Relaxed structures: In0.125Ga0.875N/In0.375Al0.625N on In0.125Ga0.875N(0001)

Each layer is strained to the substrate's lattice, and an alloy is one quasirandom cell.

Bulk In0.375Al0.625N, strained in its (0001) plane (10 Al, 6 In and 16 N atoms), relaxed in r2SCAN+rVV10:
32
Lattice="6.454 0 0 -3.227 5.5893 0 0 0 10.6256" pbc="T T T"
N -0.026 3.873 0.621
N 1.759 0.867 0.772
N 4.688 0.876 0.834
N 3.224 3.707 0.918
In 0.009 1.874 1.381
Al -1.61 4.677 1.378
Al 1.589 4.668 1.376
Al 3.213 1.844 1.477
N -1.726 4.746 3.264
N 1.728 4.73 3.29
N 3.215 1.85 3.394
N 0.013 1.709 3.486
Al 3.246 3.742 3.916
Al 1.609 0.905 4.026
Al 4.846 0.927 3.987
In -0.014 3.745 3.999
N 3.368 3.672 5.823
N 4.853 1.05 5.883
N 1.612 0.907 5.96
N -0.114 3.655 6.083
Al 3.247 1.875 6.462
Al -0.014 1.863 6.582
Al -1.613 4.632 6.587
In 1.653 4.648 6.629
N 3.228 1.895 8.317
N -0.011 2.009 8.508
N -1.511 4.574 8.483
N 1.502 4.578 8.733
In 1.637 0.934 9.245
In 4.803 0.971 9.324
Al -0.032 3.734 9.263
In 3.259 3.691 9.385

A superlattice of the two layers (16 Al, 20 Ga, 12 In and 48 N atoms), relaxed in r2SCAN:
96
Lattice="6.454 0 0 -3.227 5.5893 0 0 0 31.6893" pbc="T T T"
N 1.715 0.841 0.533
N 4.704 0.84 0.525
N 3.21 3.708 0.551
N -0.017 3.809 0.83
In -0.019 1.768 1.291
Ga 3.211 1.837 1.256
Ga -1.665 4.661 1.304
Ga 1.632 4.661 1.303
N -1.738 4.719 3.25
N 1.716 4.719 3.249
N 3.216 1.854 3.272
N -0.011 1.741 3.408
Ga 3.216 3.724 3.943
Ga 1.609 0.917 3.983
Ga 4.823 0.917 3.984
In -0.011 3.75 3.961
N 3.223 3.718 5.923
N 1.617 0.918 5.956
N 4.828 0.918 5.957
N -0.003 3.722 6.098
Ga -0.003 1.841 6.615
Ga 3.223 1.861 6.583
Ga -1.632 4.652 6.618
Ga 1.626 4.652 6.618
N 3.229 1.87 8.539
N 0.002 1.853 8.589
N -1.626 4.655 8.57
N 1.63 4.655 8.569
Ga 1.634 0.925 9.187
Ga 4.825 0.925 9.185
Ga 0.003 3.739 9.182
Ga 3.23 3.718 9.206
N 1.719 0.888 11.127
N 4.75 0.888 11.125
N 0.008 3.833 11.143
N 3.235 3.72 11.169
Ga 3.236 1.862 11.822
Ga -1.614 4.67 11.794
Ga 1.632 4.671 11.793
In 0.007 1.854 11.863
N 3.242 1.88 13.805
N -1.7 4.717 13.751
N 1.73 4.72 13.75
N 0.013 1.772 13.999
Ga 1.663 0.917 14.489
Ga 4.82 0.916 14.498
Ga 3.241 3.742 14.479
In 0.017 3.797 14.546
N 1.787 0.851 16.435
N 4.707 0.85 16.452
N 3.244 3.727 16.501
N 0.021 3.884 16.684
In 0.025 1.809 17.096
Al 3.242 1.851 17.117
Al -1.618 4.692 17.131
Al 1.657 4.689 17.151
N -1.742 4.773 19.006
N 1.777 4.764 19.045
N 3.238 1.871 19.066
N 0.027 1.723 19.209
Al 1.622 0.929 19.746
Al 4.864 0.954 19.721
In 0.003 3.771 19.671
Al 3.264 3.751 19.665
N 4.854 1.069 21.613
N 3.373 3.675 21.564
N 1.624 0.925 21.681
N -0.109 3.67 21.775
Al 3.25 1.884 22.205
Al -0.007 1.883 22.294
Al -1.602 4.644 22.301
In 1.65 4.66 22.344
N 3.224 1.896 24.057
N -0.008 2.02 24.225
N -1.507 4.588 24.201
N 1.497 4.588 24.454
In 1.629 0.941 24.985
In 4.81 0.98 25.049
Al -0.035 3.741 24.985
In 3.259 3.704 25.096
N -0.045 3.869 26.972
N 1.733 0.867 27.147
N 4.678 0.878 27.188
N 3.209 3.709 27.254
Al -1.629 4.667 27.737
Al 1.572 4.662 27.714
In -0.014 1.882 27.772
Al 3.201 1.853 27.817
N -1.751 4.719 29.633
N 1.702 4.712 29.618
N 3.2 1.859 29.726
N -0.021 1.71 29.899
Al 1.617 0.896 30.341
Al 4.792 0.892 30.327
Al 3.203 3.734 30.288
In -0.022 3.765 30.41

A superlattice of the two layers (16 Al, 21 Ga, 11 In and 48 N atoms), relaxed in r2SCAN:
96
Lattice="6.454 0 0 -3.227 5.5893 0 0 0 31.6893" pbc="T T T"
N -0.032 1.708 0.517
N -1.761 4.7 0.533
N 3.207 1.854 0.553
N 1.677 4.692 0.777
Ga 1.583 0.914 1.238
Ga 4.821 0.935 1.301
In -0.073 3.675 1.284
Ga 3.22 3.704 1.306
N 1.601 0.927 3.236
N 4.834 0.943 3.275
N 3.232 3.713 3.27
N -0.017 3.714 3.419
Ga 3.213 1.858 3.905
Ga -1.636 4.663 3.938
Ga 1.62 4.659 3.913
Ga -0.004 1.844 3.958
N 0 1.854 5.927
N 3.22 1.868 5.863
N -1.631 4.662 5.892
N 1.625 4.658 5.877
Ga 1.633 0.925 6.522
Ga 4.817 0.923 6.511
Ga 0 3.748 6.505
Ga 3.222 3.722 6.53
N 1.719 0.887 8.46
N 4.742 0.886 8.452
N 3.231 3.721 8.506
N 0.005 3.843 8.467
Ga -1.613 4.673 9.136
Ga 1.624 4.674 9.136
In 0.002 1.859 9.168
Ga 3.233 1.857 9.163
N -1.692 4.718 11.102
N 1.714 4.721 11.102
N 3.24 1.867 11.158
N 0.01 1.771 11.287
Ga 1.637 0.926 11.836
Ga 4.841 0.926 11.844
Ga 3.238 3.739 11.795
In 0.013 3.768 11.905
N 1.651 0.93 13.804
N 4.84 0.928 13.819
N 3.244 3.722 13.79
N 0.022 3.734 14.048
Ga 0.024 1.814 14.474
Ga 3.241 1.865 14.488
Ga -1.636 4.686 14.495
Ga 1.677 4.681 14.514
N 0.029 1.698 16.417
N -1.734 4.753 16.43
N 3.241 1.865 16.49
N 1.779 4.744 16.47
In 0.009 3.719 17.021
Al 1.613 0.926 17.095
Al 4.882 0.95 17.067
Al 3.269 3.739 17.068
N 1.618 0.933 19.039
N 4.879 1.079 18.966
N 3.379 3.675 18.957
N -0.1 3.662 19.134
Al 3.261 1.882 19.568
Al 0.002 1.886 19.683
Al -1.593 4.642 19.665
In 1.652 4.667 19.706
N 3.241 1.888 21.426
N 0 2.018 21.611
N -1.494 4.583 21.572
N 1.512 4.585 21.822
In 1.644 0.936 22.354
In 4.82 0.971 22.434
Al -0.021 3.743 22.363
In 3.271 3.699 22.476
N -0.028 3.875 24.358
N 1.75 0.866 24.513
N 4.69 0.876 24.576
N 3.22 3.71 24.648
In 0.006 1.881 25.133
Al -1.613 4.675 25.121
Al 1.585 4.666 25.119
Al 3.21 1.846 25.205
N -1.735 4.736 27.019
N 1.71 4.721 27.046
N 3.203 1.848 27.118
N 0 1.71 27.246
Al 4.82 0.928 27.727
Al 3.233 3.725 27.667
Al 1.61 0.907 27.764
In -0.029 3.741 27.79
N 4.811 1.054 29.621
N 3.348 3.64 29.581
N 1.616 0.906 29.696
N -0.14 3.642 29.905
Al -0.03 1.807 30.311
Al 3.227 1.859 30.286
Al -1.664 4.647 30.336
In 1.655 4.662 30.364
